Relaxed structures: P42/mnm CrO2(100) on Fm-3m NdTe(100)

3 cells of CrO2(100) on 2 of NdTe(100), with [010] along [011]; the film is strained by +2.5% and +1.7% in the plane and −2.4% along its normal. The learned potential PET-MAD placed the film on the substrate, for up to three pairs of terminations. DFT then relaxed up to 6 Å on each side of the interface, with the rest of the substrate held and the rest of the film rigid, and the same atoms of each slab alone.

The interface (18 Cr, 8 Nd, 36 O and 8 Te atoms), relaxed in r2SCAN+rVV10:
70
Lattice="4.4823 0 0 0 8.9645 0 0 0 38.4" pbc="T T F"
Te 0.004 -0.001 6.724
Te 0.004 4.481 6.724
Nd 2.246 2.242 7.178
Nd 2.246 6.724 7.178
Nd 0 4.479 10.091
Nd 0 8.961 10.091
Te 2.242 2.238 10.272
Te 2.242 6.72 10.272
Nd 2.291 2.22 13.332
Nd 2.291 6.73 13.332
Te 0.048 4.475 13.408
Te 0.047 8.957 13.433
Te 2.314 2.226 16.468
Te 2.309 6.715 16.469
Nd 0.056 4.469 17.035
Nd 0.064 8.947 17.491
O 0.336 4.483 19.106
O 0.406 1.372 19.151
O 0.349 7.581 19.158
Cr 0.949 2.974 20.324
Cr 0.94 6.004 20.312
Cr 0.92 0.01 20.457
O 1.855 4.49 21.019
O 1.855 1.494 21.104
O 1.853 7.501 21.082
O 4.057 0.013 21.549
O 4.037 2.985 21.467
O 4.035 5.999 21.471
Cr 3.22 4.495 22.408
Cr 3.219 1.523 22.473
Cr 3.216 7.466 22.461
O 2.356 0.013 23.276
O 2.352 3.013 23.256
O 2.353 5.974 23.252
O 0.119 1.514 23.701
O 0.113 4.495 23.679
O 0.12 7.475 23.696
Cr 0.976 0.011 24.579
Cr 0.969 3.008 24.572
Cr 0.97 5.984 24.569
O 1.849 1.506 25.405
O 1.849 4.495 25.405
O 1.849 7.483 25.405
O 4.09 0.012 25.858
O 4.09 3.001 25.858
O 4.09 5.989 25.858
Cr 3.206 1.506 26.707
Cr 3.206 4.495 26.707
Cr 3.206 7.483 26.707
O 2.321 0.012 27.556
O 2.321 3.001 27.556
O 2.321 5.989 27.556
O 0.08 1.506 28.009
O 0.08 4.495 28.009
O 0.08 7.483 28.009
Cr 0.964 0.012 28.859
Cr 0.964 3.001 28.859
Cr 0.964 5.989 28.859
O 1.849 1.506 29.708
O 1.849 4.495 29.708
O 1.849 7.483 29.708
O 4.09 0.012 30.161
O 4.09 3.001 30.161
O 4.09 5.989 30.161
Cr 3.206 1.506 31.01
Cr 3.206 4.495 31.01
Cr 3.206 7.483 31.01
O 2.321 0.012 31.859
O 2.321 3.001 31.859
O 2.321 5.989 31.859

The strained slab of P42/mnm CrO2(100) alone (18 Cr and 36 O atoms), relaxed in r2SCAN+rVV10:
54
Lattice="4.4823 0 0 0 8.9645 0 0 0 25.6" pbc="T T F"
O 0.508 1.491 6.564
O 0.508 4.479 6.564
O 0.508 7.467 6.564
Cr 1.013 2.984 7.475
Cr 1.013 5.973 7.475
Cr 1.013 8.961 7.475
O 2.101 1.487 8.216
O 2.101 4.475 8.216
O 2.101 7.463 8.216
O 4.261 2.98 8.728
O 4.261 5.968 8.728
O 4.261 8.957 8.728
Cr 3.347 1.484 9.604
Cr 3.347 4.472 9.604
Cr 3.347 7.46 9.604
O 2.492 2.98 10.42
O 2.492 5.968 10.42
O 2.492 8.956 10.42
O 0.245 1.487 10.881
O 0.245 4.475 10.881
O 0.245 7.463 10.881
Cr 1.106 2.98 11.741
Cr 1.106 5.968 11.741
Cr 1.106 8.956 11.741
O 1.987 1.486 12.574
O 1.987 4.474 12.574
O 1.987 7.463 12.574
O 4.228 2.98 13.026
O 4.228 5.968 13.026
O 4.228 8.957 13.026
Cr 3.343 1.486 13.876
Cr 3.343 4.474 13.876
Cr 3.343 7.463 13.876
O 2.459 2.98 14.725
O 2.459 5.968 14.725
O 2.459 8.957 14.725
O 0.218 1.486 15.178
O 0.218 4.474 15.178
O 0.218 7.463 15.178
Cr 1.102 2.98 16.027
Cr 1.102 5.968 16.027
Cr 1.102 8.957 16.027
O 1.987 1.486 16.877
O 1.987 4.474 16.877
O 1.987 7.463 16.877
O 4.228 2.98 17.329
O 4.228 5.968 17.329
O 4.228 8.957 17.329
Cr 3.343 1.486 18.179
Cr 3.343 4.474 18.179
Cr 3.343 7.463 18.179
O 2.459 2.98 19.028
O 2.459 5.968 19.028
O 2.459 8.957 19.028
